Relaxed structures: Imma Zn2SnO4(001) [spinel (100)] on Fm-3m AgCl(100)

2 cells of Zn2SnO4(001) on 5 of AgCl(100), with [1-10] along [01-3]; the film is strained by +2.8% and −1.4% in the plane and −0.8% along its normal. The learned potential PET-MAD placed the film on the substrate, for up to three pairs of terminations. DFT then relaxed up to 6 Å on each side of the interface, with the rest of the substrate held and the rest of the film rigid, and the same atoms of each slab alone.

The interface (40 Ag, 40 Cl, 96 O, 24 Sn and 48 Zn atoms), relaxed in r2SCAN+rVV10:
248
Lattice="3.8906 7.7811 0 -7.7811 3.8906 0 0 0 60.48" pbc="T T F"
Cl 0.009 0.025 7.278
Cl -3.882 3.916 7.278
Cl 0.009 3.916 7.278
Cl -3.882 7.806 7.278
Cl 0.009 7.806 7.278
Ag -1.936 1.965 7.488
Ag -5.827 5.856 7.488
Ag -1.936 5.856 7.488
Ag 1.954 5.856 7.488
Ag -1.936 9.746 7.488
Ag -7.759 3.911 10.058
Ag -3.868 3.911 10.058
Ag 0.022 3.911 10.058
Ag -3.868 7.801 10.058
Ag 0.022 7.801 10.058
Cl -1.923 1.969 10.186
Cl -5.814 5.86 10.186
Cl -1.923 5.86 10.186
Cl 1.968 5.86 10.186
Cl -1.923 9.75 10.186
Cl 0 0 12.906
Ag -1.945 1.945 12.906
Cl -3.891 3.891 12.906
Cl 0 3.891 12.906
Ag -5.836 5.836 12.906
Ag -1.945 5.836 12.906
Ag 1.945 5.836 12.906
Cl -3.891 7.781 12.906
Cl 0 7.781 12.906
Ag -1.945 9.726 12.906
Ag 0 0 15.657
Cl -1.945 1.945 15.657
Ag -3.891 3.891 15.657
Ag 0 3.891 15.657
Cl -5.836 5.836 15.657
Cl -1.945 5.836 15.657
Cl 1.945 5.836 15.657
Ag -3.891 7.781 15.657
Ag 0 7.781 15.657
Cl -1.945 9.726 15.657
Cl 0 0 18.408
Ag -1.945 1.945 18.408
Cl -3.891 3.891 18.408
Cl 0 3.891 18.408
Ag -5.836 5.836 18.408
Ag -1.945 5.836 18.408
Ag 1.945 5.836 18.408
Cl -3.891 7.781 18.408
Cl 0 7.781 18.408
Ag -1.945 9.726 18.408
Ag 0 0 21.159
Cl -1.945 1.945 21.159
Ag -3.891 3.891 21.159
Ag 0 3.891 21.159
Cl -5.836 5.836 21.159
Cl -1.945 5.836 21.159
Cl 1.945 5.836 21.159
Ag -3.891 7.781 21.159
Ag 0 7.781 21.159
Cl -1.945 9.726 21.159
Ag -5.841 5.931 23.733
Cl -3.871 3.965 23.841
Cl 3.767 7.758 23.817
Cl 0.056 3.986 23.878
Ag -1.925 5.884 23.87
Ag -2.048 9.824 23.918
Ag -1.917 1.974 24.02
Cl -0.142 7.913 23.97
Ag 1.89 5.895 24.114
Cl -3.83 7.714 24.543
Cl -6.06 5.578 26.324
Ag -3.798 4.522 26.607
Cl -2.483 2.336 26.668
Cl -1.269 5.535 26.69
Cl -2.189 9.986 26.709
Cl 2.042 6.462 26.801
Ag -0.298 8.039 26.964
Ag -3.374 7.51 27.074
Ag 1.506 4.061 27.179
Ag -0.237 1.249 27.675
Zn -2.758 10.698 28.77
Zn -0.906 5.098 28.876
O -3.308 7.25 29.277
O -0.198 8.374 29.323
O -6.058 6.516 29.391
O -1.365 1.387 29.52
Zn -3.151 2.338 29.458
Zn -4.338 5.523 29.512
Zn 1.558 7.426 29.488
O -5.051 3.552 29.583
O -2.463 4.337 29.597
O 0.764 5.489 29.626
Zn -5.068 8.196 29.609
O -4.352 10.146 29.634
Zn -1.754 7.857 30.341
Zn 0.213 2.037 30.476
O -3.284 2.593 31.641
Sn -5.175 3.447 31.637
O -0.378 3.603 31.647
O -7.075 4.305 31.645
O -4.191 5.298 31.643
O -1.276 6.251 31.594
O -2.315 9.413 31.603
Sn -2.298 4.427 31.651
Sn 0.648 5.416 31.675
O 1.654 7.229 31.678
O -5.226 8.443 31.684
Sn -4.226 10.284 31.676
Zn -4.704 6.855 32.83
Zn 1.131 8.815 32.813
O -5.292 3.417 33.673
O -2.174 4.479 33.68
O 0.522 5.374 33.7
O -4.099 10.306 33.7
Zn -0.34 3.463 33.793
Zn -7.123 4.435 33.791
Zn -1.312 6.385 33.78
Zn -2.264 9.294 33.779
O -1.192 1.553 33.893
O -6.276 6.344 33.895
O -3.137 7.389 33.893
O -0.437 8.285 33.891
Zn -3.735 3.95 34.75
Zn 2.101 5.895 34.75
Sn -1.302 1.517 35.928
O -3.212 2.379 35.928
O -0.294 3.353 35.927
O -7.173 4.542 35.928
O -4.255 5.516 35.931
Sn -6.166 6.379 35.929
O -1.337 6.488 35.928
Sn -3.248 7.353 35.928
O 1.581 7.461 35.931
O -5.158 8.215 35.928
Sn -0.33 8.325 35.929
O -2.239 9.189 35.927
Zn -0.815 4.921 37.108
Zn -2.761 10.757 37.108
O -1.409 1.482 37.967
O -6.058 6.413 37.967
O -3.355 7.318 37.967
O -0.222 8.358 37.967
Zn -3.247 2.488 38.078
Zn -4.22 5.405 38.076
Zn 1.616 7.351 38.076
Zn -5.192 8.324 38.078
O -5.085 3.494 38.188
O -2.381 4.397 38.187
O 0.75 5.439 38.188
O -4.326 10.233 38.187
Zn 0.156 2.005 39.047
Zn -1.789 7.84 39.047
O -3.283 2.597 40.225
Sn -5.193 3.462 40.225
O -0.365 3.57 40.228
O -7.103 4.324 40.225
Sn -2.276 4.434 40.226
O -4.185 5.298 40.224
Sn 0.643 5.407 40.225
O -1.267 6.269 40.225
O 1.651 7.243 40.224
O -5.228 8.433 40.225
O -2.31 9.406 40.228
Sn -4.221 10.27 40.226
Zn -4.706 6.867 41.405
Zn 1.13 8.812 41.405
O -5.3 3.427 42.264
O -2.167 4.467 42.264
O 0.536 5.372 42.264
O -4.112 10.303 42.264
Zn -0.329 3.46 42.373
Zn -7.137 4.433 42.376
Zn -1.301 6.378 42.376
Zn -2.274 9.296 42.373
O -1.195 1.549 42.485
O -6.271 6.343 42.485
O -3.14 7.384 42.485
O -0.436 8.288 42.485
Zn -3.735 3.95 43.344
Zn 2.101 5.895 43.344
Sn -1.302 1.517 44.522
O -3.212 2.379 44.522
O -0.294 3.353 44.521
O -7.173 4.542 44.522
O -4.255 5.516 44.525
Sn -6.166 6.379 44.523
O -1.337 6.488 44.522
Sn -3.248 7.353 44.522
O 1.581 7.461 44.525
O -5.158 8.215 44.522
Sn -0.33 8.325 44.523
O -2.239 9.189 44.521
Zn -0.815 4.921 45.702
Zn -2.761 10.757 45.702
O -1.409 1.482 46.561
O -6.058 6.413 46.561
O -3.355 7.318 46.561
O -0.222 8.358 46.561
Zn -3.247 2.488 46.672
Zn -4.22 5.405 46.67
Zn 1.616 7.351 46.67
Zn -5.192 8.324 46.672
O -5.085 3.494 46.782
O -2.381 4.397 46.782
O 0.75 5.439 46.782
O -4.326 10.233 46.782
Zn 0.156 2.005 47.641
Zn -1.789 7.84 47.641
O -3.288 2.608 48.787
Sn -5.193 3.462 48.821
O -0.369 3.579 48.821
O -7.099 4.316 48.819
Sn -2.275 4.434 48.82
O -4.18 5.287 48.785
Sn 0.642 5.407 48.821
O -1.263 6.261 48.819
O 1.656 7.232 48.785
O -5.233 8.444 48.787
O -2.314 9.415 48.821
Sn -4.22 10.27 48.82
Zn -4.706 6.866 49.903
Zn 1.129 8.811 49.903
O -1.196 1.551 50.941
O -5.282 3.434 50.872
O -2.19 4.462 50.872
O 0.554 5.379 50.872
O -6.274 6.345 50.94
O -3.141 7.387 50.941
O -0.438 8.291 50.94
O -4.135 10.298 50.872
Zn -0.341 3.493 50.977
Zn -7.129 4.404 50.977
Zn -1.293 6.349 50.977
Zn -2.286 9.329 50.977
Zn -3.736 3.949 52.036
Zn 2.1 5.894 52.036
Sn -1.31 1.515 52.945
Sn -6.159 6.382 52.944
Sn -3.256 7.351 52.945
Sn -0.323 8.328 52.944
O -0.263 3.262 53.111
O -7.206 4.635 53.11
O -1.37 6.581 53.11
O -2.208 9.098 53.111
O -3.191 2.316 53.165
O -4.279 5.581 53.163
O 1.557 7.526 53.163
O -5.136 8.152 53.165

The strained slab of Imma Zn2SnO4(001) [spinel (100)] alone (96 O, 24 Sn and 48 Zn atoms), relaxed in r2SCAN+rVV10:
168
Lattice="3.8906 7.7811 0 -7.7811 3.8906 0 0 0 38.4" pbc="T T F"
Zn -1.398 5.963 7.198
Zn -2.217 9.766 7.199
O -3.013 7.089 7.421
O -0.603 8.64 7.422
O -1.55 1.422 7.478
O -5.955 6.526 7.477
Zn -3.172 2.477 7.618
Zn -4.333 5.47 7.618
O 0.482 5.862 7.598
Zn 1.274 7.651 7.592
Zn -4.89 8.079 7.591
O -4.098 9.868 7.598
O -5.034 3.537 7.701
O -2.471 4.41 7.701
Zn 0.139 2.029 8.21
Zn -1.809 7.863 8.849
O -0.376 3.613 9.625
O -7.129 4.336 9.626
Sn 0.644 5.403 9.629
Sn -4.259 10.327 9.629
O 1.624 7.26 9.671
O -5.238 8.47 9.67
O -3.33 2.616 9.78
Sn -5.211 3.545 9.75
Sn -2.294 4.402 9.75
O -4.176 5.331 9.779
O -1.283 6.246 9.777
O -2.332 9.482 9.777
Zn -4.735 6.911 10.897
Zn 1.121 8.818 10.897
O 0.549 5.382 11.689
O -4.163 10.347 11.689
O -5.347 3.477 11.774
Zn -0.311 3.486 11.82
Zn -7.193 4.462 11.82
O -2.158 4.47 11.774
O -1.208 1.581 11.949
O -6.296 6.366 11.95
Zn -1.284 6.372 11.882
Zn -2.33 9.356 11.882
O -3.153 7.422 11.952
O -0.461 8.306 11.952
Zn -3.753 3.976 12.805
Zn 2.083 5.921 12.805
Sn -1.321 1.543 13.983
O -3.231 2.405 13.983
O -0.312 3.379 13.982
O -7.192 4.569 13.983
O -4.274 5.542 13.987
Sn -6.184 6.406 13.984
O -1.356 6.514 13.983
Sn -3.266 7.379 13.983
O 1.562 7.487 13.987
O -5.176 8.241 13.983
Sn -0.348 8.351 13.984
O -2.258 9.215 13.982
Zn -0.834 4.948 15.163
Zn -2.779 10.783 15.163
O -1.428 1.508 16.022
O -6.076 6.439 16.022
O -3.373 7.344 16.022
O -0.24 8.384 16.022
Zn -3.265 2.514 16.134
Zn -4.238 5.432 16.131
Zn 1.598 7.377 16.131
Zn -5.21 8.35 16.134
O -5.104 3.52 16.243
O -2.399 4.424 16.243
O 0.732 5.465 16.243
O -4.345 10.259 16.243
Zn 0.138 2.031 17.102
Zn -1.808 7.867 17.102
O -3.301 2.623 18.28
Sn -5.211 3.488 18.28
O -0.383 3.596 18.284
O -7.121 4.35 18.28
Sn -2.294 4.46 18.281
O -4.203 5.324 18.279
Sn 0.624 5.433 18.28
O -1.285 6.296 18.28
O 1.633 7.269 18.279
O -5.246 8.459 18.28
O -2.328 9.432 18.284
Sn -4.239 10.296 18.281
Zn -4.724 6.893 19.46
Zn 1.112 8.838 19.46
O -5.318 3.453 20.319
O -2.185 4.494 20.319
O 0.518 5.398 20.319
O -4.131 10.329 20.319
Zn -0.347 3.486 20.428
Zn -7.155 4.459 20.431
Zn -1.319 6.405 20.431
Zn -2.293 9.322 20.428
O -1.213 1.575 20.54
O -6.29 6.369 20.54
O -3.158 7.411 20.54
O -0.454 8.314 20.54
Zn -3.753 3.976 21.399
Zn 2.083 5.921 21.399
Sn -1.321 1.543 22.577
O -3.231 2.405 22.577
O -0.312 3.379 22.576
O -7.192 4.569 22.577
O -4.274 5.542 22.581
Sn -6.184 6.406 22.578
O -1.356 6.514 22.577
Sn -3.266 7.379 22.577
O 1.562 7.487 22.581
O -5.176 8.241 22.577
Sn -0.348 8.351 22.578
O -2.258 9.215 22.576
Zn -0.834 4.948 23.757
Zn -2.779 10.783 23.757
O -1.428 1.508 24.616
O -6.076 6.439 24.616
O -3.373 7.344 24.616
O -0.24 8.384 24.616
Zn -3.265 2.514 24.728
Zn -4.238 5.432 24.725
Zn 1.598 7.377 24.725
Zn -5.21 8.35 24.728
O -5.104 3.52 24.837
O -2.399 4.424 24.837
O 0.732 5.465 24.837
O -4.345 10.259 24.837
Zn 0.138 2.031 25.696
Zn -1.808 7.867 25.696
O -3.306 2.634 26.842
O -4.199 5.313 26.84
O 1.637 7.259 26.84
O -5.251 8.47 26.842
Sn -5.212 3.488 26.876
O -0.387 3.605 26.876
O -7.117 4.342 26.874
Sn -2.293 4.46 26.876
Sn 0.624 5.433 26.876
O -1.281 6.287 26.874
O -2.333 9.441 26.876
Sn -4.238 10.296 26.876
Zn -4.725 6.892 27.959
Zn 1.111 8.837 27.959
O -5.3 3.46 28.928
O -2.208 4.488 28.927
O 0.536 5.405 28.928
O -4.153 10.324 28.927
O -1.214 1.577 28.996
Zn -0.359 3.519 29.032
Zn -7.148 4.43 29.032
O -6.292 6.371 28.995
Zn -1.312 6.375 29.032
O -3.159 7.413 28.996
O -0.456 8.317 28.995
Zn -2.305 9.355 29.032
Zn -3.754 3.975 30.091
Zn 2.082 5.92 30.091
Sn -1.329 1.541 31
Sn -6.177 6.409 30.999
Sn -3.274 7.377 31
Sn -0.341 8.354 30.999
O -3.209 2.342 31.22
O -0.281 3.288 31.166
O -7.224 4.662 31.165
O -4.297 5.607 31.218
O -1.389 6.607 31.165
O 1.539 7.552 31.218
O -5.154 8.178 31.22
O -2.227 9.124 31.166

The interface (40 Ag, 40 Cl, 96 O, 24 Sn and 48 Zn atoms), relaxed in r2SCAN+rVV10:
248
Lattice="3.8906 7.7811 0 -7.7811 3.8906 0 0 0 60.48" pbc="T T F"
Cl 0.009 0.025 7.21
Cl -3.882 3.916 7.21
Cl 0.009 3.916 7.21
Cl -3.882 7.806 7.21
Cl 0.009 7.806 7.21
Ag -1.936 1.965 7.42
Ag -5.827 5.856 7.42
Ag -1.936 5.856 7.42
Ag 1.954 5.856 7.42
Ag -1.936 9.746 7.42
Ag -7.759 3.911 9.99
Ag -3.868 3.911 9.99
Ag 0.022 3.911 9.99
Ag -3.868 7.801 9.99
Ag 0.022 7.801 9.99
Cl -1.923 1.969 10.119
Cl -5.814 5.86 10.119
Cl -1.923 5.86 10.119
Cl 1.968 5.86 10.119
Cl -1.923 9.75 10.119
Cl 0 0 12.838
Ag -1.945 1.945 12.838
Cl -3.891 3.891 12.838
Cl 0 3.891 12.838
Ag -5.836 5.836 12.838
Ag -1.945 5.836 12.838
Ag 1.945 5.836 12.838
Cl -3.891 7.781 12.838
Cl 0 7.781 12.838
Ag -1.945 9.726 12.838
Ag 0 0 15.589
Cl -1.945 1.945 15.589
Ag -3.891 3.891 15.589
Ag 0 3.891 15.589
Cl -5.836 5.836 15.589
Cl -1.945 5.836 15.589
Cl 1.945 5.836 15.589
Ag -3.891 7.781 15.589
Ag 0 7.781 15.589
Cl -1.945 9.726 15.589
Cl 0 0 18.34
Ag -1.945 1.945 18.34
Cl -3.891 3.891 18.34
Cl 0 3.891 18.34
Ag -5.836 5.836 18.34
Ag -1.945 5.836 18.34
Ag 1.945 5.836 18.34
Cl -3.891 7.781 18.34
Cl 0 7.781 18.34
Ag -1.945 9.726 18.34
Ag 0 0 21.091
Cl -1.945 1.945 21.091
Ag -3.891 3.891 21.091
Ag 0 3.891 21.091
Cl -5.836 5.836 21.091
Cl -1.945 5.836 21.091
Cl 1.945 5.836 21.091
Ag -3.891 7.781 21.091
Ag 0 7.781 21.091
Cl -1.945 9.726 21.091
Ag -1.885 2.074 23.786
Cl -7.74 3.955 23.785
Ag 2.042 5.852 23.836
Cl -3.871 7.759 23.843
Cl 0.042 7.83 23.825
Ag -1.941 9.709 23.807
Cl -3.88 3.878 23.943
Cl 0.119 3.983 23.887
Ag -1.921 5.822 23.864
Ag -5.774 5.886 23.87
Ag 0.049 0.105 26.47
Cl -1.475 2.135 26.464
Ag -0.231 8.2 26.515
Cl -2.297 9.733 26.519
Cl -1.931 5.94 26.637
Cl 1.6 6.252 26.564
Cl -5.439 5.556 26.685
Ag -3.72 3.312 26.92
Ag 0.441 3.822 27.174
Ag -4.427 8.466 27.686
O -3.187 4.315 29.112
O -0.975 7.828 29.127
O -0.121 5.17 29.185
Sn -2.037 6.033 29.16
O -3.924 6.905 29.218
O 0.837 2.087 29.287
O -6.016 3.361 29.273
Sn -5.044 5.177 29.29
O 2.81 6.221 29.348
O 1.876 8.729 29.271
Sn -0.109 0.261 29.431
Sn 0.882 6.957 29.366
Zn -1.557 9.46 30.327
Zn 0.355 3.648 30.475
O -2.132 5.999 31.209
Zn -3.047 4.105 31.309
O -4.863 5.162 31.314
O -0.223 0.215 31.428
Zn -2.106 1.201 31.389
Zn 2.831 6.053 31.434
O 0.945 7.036 31.373
Zn -3.949 7.053 31.36
O -3.92 2.208 31.47
O -1.223 3.113 31.489
O 1.95 4.151 31.496
O -3.091 8.94 31.481
Zn -6.396 4.621 32.422
Zn -0.645 6.525 32.39
O -2.108 1.316 33.527
Sn -4.006 2.178 33.521
O 0.816 2.297 33.541
O -5.905 3.028 33.542
Sn -1.1 3.147 33.528
O -3.003 4.01 33.508
Sn 1.839 4.11 33.53
O -0.078 4.965 33.533
O 2.855 5.938 33.536
O -4.028 7.145 33.513
O -1.121 8.118 33.535
Sn -3.019 8.974 33.527
Zn -3.517 5.576 34.698
Zn 2.319 7.521 34.698
O -4.111 2.136 35.557
O -0.978 3.176 35.557
O 1.725 4.081 35.557
O -2.923 9.012 35.557
Zn 0.86 2.169 35.667
Zn -5.948 3.142 35.669
Zn -0.112 5.087 35.669
Zn -1.085 8.005 35.667
O -0.006 0.258 35.778
O -5.082 5.052 35.778
O -1.951 6.093 35.778
O 0.754 6.997 35.778
Zn -2.545 2.659 36.638
Zn -4.491 8.495 36.638
Sn -0.113 0.226 37.816
O -2.023 1.088 37.815
O 0.895 2.062 37.815
O -5.984 3.251 37.816
O -3.066 4.224 37.819
Sn -4.977 5.088 37.817
O -0.148 5.197 37.816
Sn -2.058 6.062 37.816
O 2.77 6.17 37.819
O -3.968 6.924 37.815
Sn 0.859 7.034 37.817
O -1.05 7.898 37.815
Zn 0.374 3.63 38.995
Zn -1.571 9.466 38.995
O -0.22 0.191 39.854
O -4.869 5.122 39.855
O -2.165 6.027 39.854
O 0.967 7.067 39.855
Zn -2.057 1.197 39.966
Zn -3.03 4.114 39.964
Zn 2.806 6.06 39.964
Zn -4.003 7.033 39.966
O -3.896 2.203 40.075
O -1.192 3.106 40.075
O 1.94 4.148 40.075
O -3.137 8.942 40.075
Zn -6.436 4.604 40.935
Zn -0.6 6.549 40.935
O -2.093 1.306 42.113
Sn -4.004 2.171 42.113
O 0.825 2.279 42.116
O -5.914 3.033 42.112
Sn -1.086 3.143 42.114
O -2.995 4.007 42.112
Sn 1.832 4.116 42.113
O -0.078 4.979 42.112
O 2.84 5.952 42.112
O -4.039 7.142 42.113
O -1.121 8.115 42.116
Sn -3.031 8.979 42.114
Zn -3.517 5.576 43.292
Zn 2.319 7.521 43.292
O -4.111 2.136 44.151
O -0.978 3.176 44.152
O 1.725 4.081 44.151
O -2.923 9.012 44.152
Zn 0.86 2.169 44.261
Zn -5.948 3.142 44.263
Zn -0.112 5.087 44.263
Zn -1.085 8.005 44.261
O -0.006 0.258 44.372
O -5.082 5.052 44.372
O -1.951 6.093 44.372
O 0.754 6.997 44.372
Zn -2.545 2.659 45.232
Zn -4.491 8.495 45.232
Sn -0.113 0.226 46.41
O -2.023 1.088 46.409
O 0.895 2.062 46.409
O -5.984 3.251 46.41
O -3.066 4.224 46.413
Sn -4.977 5.088 46.411
O -0.148 5.197 46.41
Sn -2.058 6.062 46.41
O 2.77 6.17 46.413
O -3.968 6.924 46.409
Sn 0.859 7.034 46.411
O -1.05 7.898 46.409
Zn 0.374 3.63 47.589
Zn -1.571 9.466 47.589
O -0.22 0.191 48.449
O -4.869 5.122 48.449
O -2.165 6.027 48.449
O 0.967 7.067 48.449
Zn -2.057 1.197 48.56
O -3.888 2.207 48.634
O -1.201 3.105 48.633
Zn -3.03 4.114 48.558
O 1.948 4.152 48.634
Zn 2.806 6.06 48.558
Zn -4.003 7.033 48.56
O -3.146 8.941 48.633
Zn -6.435 4.602 49.516
Zn -0.599 6.547 49.516
O -2.108 1.347 50.744
Sn -4.022 2.164 50.667
O 0.818 2.292 50.663
O -5.908 3.019 50.662
Sn -1.067 3.149 50.666
O -2.98 3.964 50.743
Sn 1.813 4.109 50.667
O -0.072 4.964 50.662
O 2.855 5.909 50.743
O -4.053 7.183 50.744
O -1.127 8.128 50.663
Sn -3.013 8.984 50.666
Zn -3.517 5.572 52.068
Zn 2.319 7.517 52.068
Zn 0.922 1.982 52.807
O -4.205 2.104 52.781
O -0.881 3.209 52.779
Zn -6.009 3.33 52.808
O 1.631 4.05 52.781
Zn -0.173 5.275 52.808
Zn -1.023 7.818 52.807
O -2.826 9.045 52.779
O 0.012 0.264 52.938
O -5.104 5.047 52.933
O -1.934 6.1 52.938
O 0.732 6.992 52.933
Zn -2.542 2.653 53.226
Zn -4.487 8.488 53.226

The strained slab of Imma Zn2SnO4(001) [spinel (100)] alone (96 O, 24 Sn and 48 Zn atoms), relaxed in r2SCAN+rVV10:
168
Lattice="3.8906 7.7811 0 -7.7811 3.8906 0 0 0 38.4" pbc="T T F"
O -1.981 1.002 7.226
O 0.928 2.003 7.184
O -5.996 3.322 7.184
O -3.087 4.322 7.225
O -0.16 5.266 7.184
O 2.748 6.267 7.226
O -3.925 6.838 7.225
O -1.017 7.84 7.184
Sn -0.095 0.233 7.391
Sn -4.973 5.091 7.391
Sn -2.039 6.069 7.391
Sn 0.862 7.036 7.391
Zn 0.384 3.635 8.32
Zn -1.561 9.471 8.32
O -0.204 0.197 9.391
Zn -2.058 1.234 9.369
Zn -3.009 4.09 9.369
O -4.864 5.128 9.391
O -2.149 6.033 9.39
Zn 2.826 6.035 9.369
Zn -4.003 7.071 9.369
O 0.972 7.073 9.39
O -3.908 2.204 9.473
O -1.16 3.12 9.473
O 1.928 4.149 9.473
O -3.105 8.956 9.473
Zn -6.424 4.607 10.452
Zn -0.588 6.553 10.452
O -2.087 1.323 11.518
Sn -3.992 2.177 11.524
Sn -1.075 3.149 11.524
O -2.98 4.002 11.518
Sn 1.844 4.122 11.524
O 2.856 5.948 11.518
O -4.033 7.158 11.518
Sn -3.021 8.984 11.524
O 0.83 2.299 11.55
O -5.897 3.026 11.55
O -0.061 4.971 11.55
O -1.116 8.135 11.55
Zn -3.506 5.581 12.699
Zn 2.33 7.527 12.699
O -4.1 2.142 13.558
O -0.967 3.182 13.558
O 1.736 4.087 13.558
O -2.912 9.018 13.558
Zn 0.871 2.175 13.668
Zn -5.937 3.148 13.67
Zn -0.101 5.093 13.67
Zn -1.074 8.011 13.668
O 0.005 0.263 13.779
O -5.071 5.057 13.779
O -1.94 6.099 13.779
O 0.765 7.003 13.779
Zn -2.535 2.664 14.639
Zn -4.48 8.5 14.639
Sn -0.102 0.231 15.816
O -2.012 1.094 15.816
O 0.906 2.067 15.816
O -5.973 3.257 15.816
O -3.055 4.23 15.82
Sn -4.966 5.094 15.817
O -0.137 5.202 15.816
Sn -2.048 6.067 15.816
O 2.781 6.176 15.82
O -3.958 6.929 15.816
Sn 0.87 7.039 15.817
O -1.039 7.903 15.816
Zn 0.385 3.636 16.996
Zn -1.561 9.472 16.996
O -0.209 0.196 17.855
O -4.858 5.127 17.855
O -2.155 6.032 17.855
O 0.978 7.073 17.855
Zn -2.046 1.202 17.967
Zn -3.019 4.12 17.965
Zn 2.817 6.066 17.965
Zn -3.992 7.038 17.967
O -3.885 2.209 18.076
O -1.181 3.112 18.076
O 1.95 4.154 18.076
O -3.126 8.948 18.076
Zn -6.425 4.61 18.936
Zn -0.589 6.555 18.936
O -2.083 1.312 20.113
Sn -3.993 2.177 20.113
O 0.835 2.285 20.117
O -5.903 3.039 20.113
Sn -1.075 3.149 20.114
O -2.985 4.013 20.113
Sn 1.843 4.122 20.113
O -0.067 4.984 20.113
O 2.851 5.958 20.113
O -4.028 7.148 20.113
O -1.11 8.121 20.117
Sn -3.021 8.985 20.114
Zn -3.506 5.581 21.293
Zn 2.33 7.527 21.293
O -4.1 2.142 22.152
O -0.967 3.182 22.152
O 1.736 4.087 22.152
O -2.912 9.018 22.152
Zn 0.871 2.175 22.262
Zn -5.937 3.148 22.264
Zn -0.101 5.093 22.264
Zn -1.074 8.011 22.262
O 0.005 0.263 22.373
O -5.071 5.057 22.373
O -1.94 6.099 22.373
O 0.765 7.003 22.373
Zn -2.535 2.664 23.233
Zn -4.48 8.5 23.233
Sn -0.102 0.231 24.411
O -2.012 1.094 24.41
O 0.906 2.067 24.41
O -5.973 3.257 24.41
O -3.055 4.23 24.414
Sn -4.966 5.094 24.411
O -0.137 5.202 24.41
Sn -2.048 6.067 24.411
O 2.781 6.176 24.414
O -3.958 6.929 24.41
Sn 0.87 7.039 24.411
O -1.039 7.903 24.41
Zn 0.385 3.636 25.59
Zn -1.561 9.472 25.59
O -0.209 0.196 26.449
O -4.858 5.127 26.449
O -2.155 6.032 26.449
O 0.978 7.073 26.449
Zn -2.046 1.202 26.561
O -3.877 2.213 26.635
O -1.19 3.111 26.634
Zn -3.019 4.12 26.559
O 1.959 4.158 26.635
Zn 2.817 6.066 26.559
Zn -3.992 7.038 26.561
O -3.135 8.947 26.634
Zn -6.424 4.608 27.517
Zn -0.588 6.553 27.517
O -2.097 1.353 28.745
Sn -4.012 2.169 28.668
O 0.829 2.298 28.664
O -5.897 3.024 28.663
Sn -1.057 3.154 28.667
O -2.97 3.97 28.743
Sn 1.824 4.115 28.668
O -0.061 4.97 28.663
O 2.866 5.915 28.743
O -4.043 7.189 28.745
O -1.116 8.134 28.664
Sn -3.002 8.99 28.667
Zn -3.506 5.577 30.069
Zn 2.33 7.523 30.069
Zn 0.933 1.988 30.808
O -4.194 2.11 30.782
O -0.87 3.215 30.78
Zn -5.998 3.336 30.809
O 1.642 4.055 30.782
Zn -0.162 5.281 30.809
Zn -1.013 7.824 30.808
O -2.816 9.051 30.78
O 0.022 0.27 30.939
O -5.093 5.053 30.934
O -1.923 6.106 30.939
O 0.743 6.998 30.934
Zn -2.531 2.658 31.226
Zn -4.476 8.494 31.226
